Relaxed structures from a DFT study of interstitial H in amorphous In-Ga-Zn oxide (In:Ga:Zn = 2:1:2)

They can include metastable forms and reference structures, such as a clean host or a free molecule. Learned potentials proposed many of the starting structures, and made any amorphous part.

A periodic cell (Ga14HIn28O91Zn28, charge -1), relaxed in r2SCAN:
162
Lattice="12.7228 0 0 0 12.7228 0 0 0 12.7228" pbc="T T T"
Zn 5.874 5.682 0.002
O 4.856 9.046 0.143
Ga 4.472 10.901 0.05
Zn 9.02 0.861 0.22
Zn 0.9 6.859 0.157
O 5.332 0.966 0.442
In 8.057 3.71 0.355
O 12.588 2.613 0.504
O 3.319 3.941 0.499
Ga 1.964 0.051 0.568
In 8.505 7.003 0.563
O 7.762 9.149 0.553
Ga 1.663 2.953 0.668
Zn 1.37 9.759 0.725
O 8.011 12.053 0.893
O 2.898 11.211 0.975
Ga 11.511 12.129 0.992
O 12.403 8.081 1.114
O 6.17 4.16 1.23
O 9.256 5.137 1.187
O 2.613 1.524 1.426
O 10.518 10.534 1.396
In 4.7 2.656 1.502
O 6.485 6.855 1.467
O 2.507 6.966 1.479
Ga 8.646 10.504 1.482
O 0.489 12.408 1.589
O 7.944 1.984 1.653
O 5.41 11.016 1.881
In 6.467 0.203 2.043
O 10.527 0.7 2.003
Zn 2.981 5.185 1.984
In 5.926 8.867 2.01
Zn 11.779 2.272 2.183
O 1.457 3.994 2.348
O 9.61 7.605 2.375
Ga 11.452 7.813 2.649
O 1.65 9.566 2.727
Zn 3.629 10.813 2.904
Ga 2.578 7.999 3.021
In 9.847 5.32 3.113
O 5.14 1.606 3.284
In 9.142 1.671 3.328
O 4.286 4.947 3.347
In 6.232 5.78 3.317
O 8.613 10.273 3.322
Zn 1.183 12.721 3.333
O 10.545 3.344 3.353
O 11.721 6.184 3.421
O 4.201 8.827 3.353
Zn 10.557 10.8 3.726
O 0.23 1.699 3.756
O 6.765 8.012 3.782
O 7.532 0.358 3.929
Zn 8.651 8.3 3.944
Ga 1.308 3.205 3.962
O 11.627 9.095 3.966
O 8.045 5.215 4.147
O 12.216 11.799 4.091
O 2.845 12.103 4.13
Zn 0.605 10.198 4.203
Zn 3.631 1.166 4.518
O 2.061 7.054 4.558
Zn 0.172 6.103 4.917
Zn 6.293 1.663 4.959
Zn 3.465 5.539 5.002
O 5.879 10.628 5.121
In 7.82 11.341 5.057
O 10.035 1.496 5.228
O 2.551 2.629 5.178
O 0.299 4.209 5.178
Zn 11.157 3.422 5.288
In 11.924 0.7 5.375
O 5.29 6.305 5.39
In 5.488 8.507 5.366
O 9.393 7.746 5.601
O 9.8 10.749 5.626
O 7.435 2.824 5.909
Zn 8.315 4.556 5.976
In 11.108 8.83 6.034
O 4.891 0.745 6.064
O 0.75 9.98 6.131
In 4.301 11.342 6.291
O 12.555 7.308 6.4
In 1.864 8.247 6.384
O 10.156 4.475 6.506
O 3.78 9.15 6.487
O 2.665 5.164 6.737
Zn 8.759 1.733 6.757
O 8.077 12.541 6.858
O 12.304 2.226 6.952
In 1.367 3.443 6.968
Zn 8.219 7.406 7.019
In 5.609 5.232 7.141
O 11.866 12.338 7.107
O 6.587 8.53 7.243
O 2.868 12.197 7.478
O 7.6 5.647 7.558
In 9.959 11.473 7.632
In 0.973 11.44 7.706
In 4.135 1.475 7.924
O 5.011 3.45 7.911
O 10.8 9.573 7.933
O 5.423 11.098 8.192
O 9.904 1.907 8.333
O 0.038 4.758 8.341
Zn 12.643 6.713 8.27
Ga 6.943 12.17 8.291
In 10.747 3.897 8.398
Ga 2.909 5.958 8.399
O 4.635 6.523 8.42
O 1.791 7.463 8.353
Ga 11.735 1.141 8.532
O 2.326 2.416 8.524
In 4.826 8.624 8.674
O 6.249 1.006 8.938
Zn 7.614 9.218 8.887
O 8.922 7.701 8.998
O 8.249 11.023 9.002
O 0.63 0.376 9.195
Zn 6.388 3.044 9.158
O 8.118 3.674 9.402
O 0.714 10.293 9.418
O 10.775 12.368 9.424
Ga 10.437 8.712 9.492
In 8.232 5.737 9.744
Zn 4.313 11.514 9.718
O 11.853 7.574 9.831
O 2.473 5.078 9.901
O 3.843 0.692 9.971
O 11.886 2.619 9.96
O 10.272 5.206 9.96
In 2.245 9.019 10.002
Ga 2.047 1.263 10.118
Zn 8.929 2.092 10.148
O 6.361 8.573 10.146
In 0.676 4.104 10.281
Zn 9.29 11.787 10.626
In 12.448 11.727 10.683
O 10.204 9.999 10.829
O 8.088 0.543 11.028
O 5.559 2.993 10.98
In 3.834 4.115 11.134
Ga 11.237 6.28 11.055
O 3.154 10.769 11.089
In 5.915 0.855 11.162
H 2.465 11.483 11.221
O 1.968 2.777 11.329
O 5.683 11.397 11.435
O 1.536 0.034 11.536
O 4.405 6.07 11.678
Zn 6.552 9.544 11.713
Zn 11.395 2.11 11.813
O 0.034 5.527 11.763
O 7.634 5.665 11.761
O 9.497 2.608 12.011
O 10.164 7.404 12.037
O 1.87 8.354 11.985
O 11.032 0.103 12.06
Zn 3.627 7.594 12.43
O 12.647 10.583 12.44
In 11.128 9.191 12.535

A periodic cell (Ga14HIn28O91Zn28, charge -1), relaxed in HSE06:
162
Lattice="12.7228 0 0 0 12.7228 0 0 0 12.7228" pbc="T T T"
Ga 4.429 10.855 0.041
O 4.865 9.027 0.143
Zn 0.872 6.862 0.168
Zn 8.933 0.932 0.311
In 8.14 3.771 0.414
O 5.364 1.049 0.475
O 12.552 2.604 0.541
Ga 1.843 12.648 0.52
O 3.356 3.747 0.591
In 8.534 7.056 0.57
O 7.763 9.185 0.58
Zn 1.29 9.715 0.74
Ga 1.645 2.845 0.759
O 2.853 11.146 0.937
O 7.973 12.073 0.923
Ga 11.367 12.252 1.048
O 12.39 8.125 1.109
O 6.264 4.253 1.236
O 9.322 5.209 1.195
O 10.504 10.577 1.302
O 2.364 1.328 1.547
O 2.48 6.925 1.509
O 6.519 6.908 1.468
Ga 8.655 10.535 1.493
O 0.385 12.131 1.514
In 4.904 2.745 1.584
O 7.898 2.07 1.726
O 5.353 11.01 1.88
O 10.411 0.81 2
Zn 3 5.14 1.956
In 5.909 8.891 2.018
In 6.414 0.161 2.064
Zn 11.646 2.383 2.201
O 1.466 3.981 2.359
O 9.622 7.654 2.383
Ga 11.462 7.878 2.655
O 1.643 9.523 2.739
Zn 3.54 10.79 2.882
Ga 2.577 7.973 3.036
Zn 1.174 0.143 3.134
In 9.851 5.408 3.133
O 5.114 1.598 3.299
O 4.329 4.981 3.327
In 6.243 5.86 3.315
O 4.193 8.812 3.344
O 8.661 10.305 3.33
O 10.472 3.429 3.404
O 11.724 6.249 3.432
In 8.984 1.829 3.492
O 0.169 1.752 3.719
O 6.749 8.059 3.792
Zn 10.57 10.84 3.793
O 7.496 0.304 3.906
Zn 8.642 8.331 3.947
Ga 1.292 3.206 3.972
O 11.631 9.135 3.99
O 8.049 5.334 4.146
O 12.221 11.845 4.051
O 2.741 12.111 4.051
Zn 0.637 10.283 4.192
Zn 3.59 1.099 4.521
O 2.078 7.048 4.592
Zn 0.186 6.122 4.914
Zn 6.272 1.601 4.988
Zn 3.477 5.565 4.996
In 7.836 11.35 5.067
O 10.146 1.458 5.203
O 2.513 2.582 5.177
O 0.323 4.23 5.196
O 5.921 10.608 5.186
Zn 11.187 3.413 5.304
In 12.011 0.693 5.366
O 7.75 2.713 5.433
O 5.277 6.334 5.405
In 5.482 8.512 5.391
O 9.369 7.769 5.612
O 9.782 10.749 5.66
Zn 8.325 4.543 5.929
In 11.095 8.814 6.031
O 4.898 0.711 6.054
O 0.789 10.007 6.114
O 12.559 7.329 6.401
In 1.86 8.275 6.397
In 4.355 11.3 6.364
O 10.155 4.437 6.526
O 3.771 9.159 6.468
Zn 8.874 1.715 6.696
O 2.748 5.112 6.771
O 8.092 12.581 6.852
O 12.348 2.224 6.954
In 1.406 3.427 6.972
Zn 8.191 7.378 7.021
In 5.571 5.261 7.147
O 11.889 12.342 7.097
O 6.532 8.468 7.288
O 2.887 12.234 7.417
O 7.583 5.588 7.501
O 5.208 3.331 7.649
In 9.991 11.463 7.638
In 1.013 11.469 7.664
In 4.16 1.45 7.913
O 10.782 9.551 7.922
O 5.466 11.122 8.217
O 9.919 1.934 8.34
Zn 12.646 6.709 8.262
O 1.804 7.435 8.339
Ga 6.979 12.201 8.293
In 10.794 3.898 8.399
O 0.069 4.75 8.36
Ga 2.892 5.924 8.437
Ga 11.751 1.147 8.524
O 2.396 2.427 8.52
O 4.64 6.435 8.53
In 4.809 8.541 8.765
Zn 7.582 9.239 8.872
O 6.259 1.003 8.969
O 8.881 7.679 8.983
O 8.27 11.037 8.973
O 0.652 0.397 9.167
Zn 6.346 3.044 9.152
O 0.764 10.304 9.331
O 8.068 3.685 9.447
O 10.799 12.369 9.409
Ga 10.392 8.7 9.478
In 8.251 5.723 9.735
O 11.812 7.565 9.8
Zn 4.374 11.51 9.756
O 2.474 5.033 9.937
O 10.276 5.195 9.946
O 3.851 0.677 9.957
O 11.895 2.621 9.973
In 2.213 9.01 10.012
Ga 2.067 1.266 10.103
Zn 8.914 2.121 10.174
O 6.371 8.611 10.178
In 0.666 4.1 10.321
In 12.48 11.715 10.634
Zn 9.311 11.819 10.63
O 10.109 9.974 10.804
O 5.489 2.982 10.932
Ga 11.223 6.287 11.043
O 8.085 0.564 11.059
O 3.164 10.736 11.061
In 5.913 0.877 11.191
In 3.781 4.063 11.226
H 2.481 11.447 11.182
O 1.944 2.75 11.36
O 1.539 0.001 11.484
O 5.662 11.43 11.485
Zn 6.57 9.58 11.743
Zn 11.391 2.081 11.821
O 0.006 5.531 11.759
O 7.684 5.715 11.759
O 4.342 5.977 11.822
O 11.063 0.077 12.034
O 9.492 2.619 12.049
O 10.178 7.422 12.033
O 1.898 8.274 11.956
O 0.028 10.371 12.163
Zn 3.624 7.575 12.47
In 11.12 9.225 12.48
Zn 5.945 5.741 12.689

A periodic cell (Ga14In28O91Zn28), relaxed in r2SCAN:
161
Lattice="12.7228 0 0 0 12.7228 0 0 0 12.7228" pbc="T T T"
Zn 5.968 5.736 0.032
O 4.851 8.894 0.081
Zn 8.765 0.912 0.195
Ga 1.885 12.491 0.345
In 8.216 3.809 0.396
Zn 0.884 6.76 0.36
O 5.391 0.977 0.5
O 12.582 2.556 0.513
O 7.796 9.194 0.548
O 2.885 10.943 0.487
O 3.407 3.661 0.609
In 8.554 7.072 0.625
Ga 1.696 2.737 0.735
Zn 1.254 9.684 0.784
O 7.965 12.073 0.972
Ga 11.411 12.277 1.092
O 9.407 5.228 1.234
O 12.439 8.179 1.162
O 6.342 4.309 1.336
O 10.537 10.594 1.309
O 0.453 11.864 1.406
O 2.316 1.139 1.476
In 5.06 2.723 1.533
O 6.538 6.927 1.491
Ga 8.673 10.527 1.494
O 2.482 6.821 1.595
O 7.928 2.089 1.659
Zn 3.046 5.025 2.013
In 5.883 8.887 2.025
In 6.319 0.033 2.112
O 10.557 0.823 2.09
Zn 11.731 2.495 2.199
O 5.398 10.907 2.243
O 1.478 3.89 2.333
O 9.637 7.686 2.417
Ga 11.47 7.882 2.685
O 1.834 9.577 2.734
Zn 3.574 10.777 2.814
Zn 1.204 0.129 3.014
Ga 2.625 7.916 3.086
In 9.856 5.41 3.216
O 5.09 1.61 3.313
In 9.075 1.737 3.346
O 8.687 10.327 3.329
O 10.53 3.42 3.442
O 4.32 5.03 3.426
In 6.259 5.868 3.372
O 11.761 6.248 3.44
O 4.263 8.622 3.464
O 0.233 1.736 3.697
O 6.821 8.035 3.826
Zn 10.591 10.85 3.791
O 7.476 0.38 3.923
Ga 1.296 3.232 4.002
Zn 8.681 8.374 3.998
O 11.7 9.167 3.975
O 12.25 11.861 3.989
Zn 0.697 10.307 4.126
O 2.779 12.099 4.061
O 8.048 5.24 4.213
Zn 3.543 1.173 4.499
O 2.057 7.083 4.666
Zn 0.205 6.171 4.943
Zn 6.242 1.687 4.958
In 7.81 11.371 5.045
Zn 3.492 5.592 5.101
O 9.971 1.484 5.219
O 2.547 2.681 5.219
O 0.315 4.275 5.201
O 5.886 10.623 5.188
In 11.892 0.75 5.26
Zn 11.159 3.469 5.38
In 5.508 8.515 5.397
O 5.299 6.347 5.511
O 9.498 7.736 5.596
O 9.775 10.758 5.637
O 7.388 2.817 5.934
Zn 8.26 4.541 6.04
In 11.181 8.879 6.035
O 4.799 0.8 6.092
O 0.741 9.98 6.057
In 4.286 11.392 6.22
O 12.596 7.335 6.481
In 1.88 8.285 6.491
O 10.115 4.517 6.568
O 3.812 9.146 6.673
Zn 8.713 1.71 6.752
O 12.275 2.289 6.888
O 2.67 5.279 6.875
O 7.997 12.534 6.876
In 1.362 3.516 7.002
Zn 8.316 7.409 7.013
O 11.748 12.405 7.011
O 6.688 8.541 7.245
In 5.589 5.442 7.342
In 0.846 11.508 7.543
O 2.824 12.037 7.511
O 7.619 5.694 7.644
In 9.883 11.493 7.626
O 10.74 9.592 7.918
In 4.233 1.654 7.959
O 5.062 3.624 8.099
O 5.333 11.061 8.17
O 9.865 1.94 8.32
Zn 12.642 6.686 8.3
Ga 6.847 12.135 8.311
Ga 11.675 1.179 8.448
O 0.036 4.765 8.404
O 2.36 2.45 8.506
In 10.708 3.922 8.455
O 1.777 7.59 8.54
Ga 2.884 6.057 8.566
O 4.56 6.772 8.569
In 4.937 8.853 8.647
O 6.183 1.014 8.92
Zn 7.697 9.187 8.93
O 0.581 0.432 9.037
O 8.998 7.707 9.039
O 8.19 11.037 9.016
O 0.483 10.368 9.185
Zn 6.442 3.061 9.304
Zn 3.694 11.554 9.266
O 10.702 12.424 9.394
O 8.177 3.705 9.493
Ga 10.482 8.764 9.505
In 8.286 5.777 9.791
O 3.745 0.633 9.937
O 11.977 7.68 9.914
Ga 1.964 1.273 10.046
O 11.86 2.63 9.973
O 2.455 5.072 10.002
O 10.342 5.313 9.968
Zn 8.914 2.04 10.154
O 6.363 8.65 10.168
O 3.403 9.835 10.18
In 1.348 8.908 10.276
In 0.639 4.109 10.373
Zn 9.239 11.801 10.622
In 12.38 11.757 10.592
O 10.157 10.038 10.821
O 7.994 0.517 11.029
O 5.515 2.856 11.033
Ga 11.273 6.337 11.126
In 5.745 0.699 11.168
In 3.8 3.978 11.198
O 1.387 0.033 11.381
O 1.949 2.733 11.353
O 5.536 11.308 11.406
Zn 11.393 2.034 11.818
O 7.724 5.693 11.815
O 4.44 5.873 11.756
Zn 6.61 9.629 11.758
O 0.012 5.53 11.853
O 0.175 10.104 11.864
Ga 4.061 10.349 11.934
O 9.501 2.553 12.018
O 11.067 0.029 12.062
O 10.188 7.465 12.059
O 1.928 8.114 12.07
Zn 3.646 7.391 12.459
In 11.134 9.256 12.515
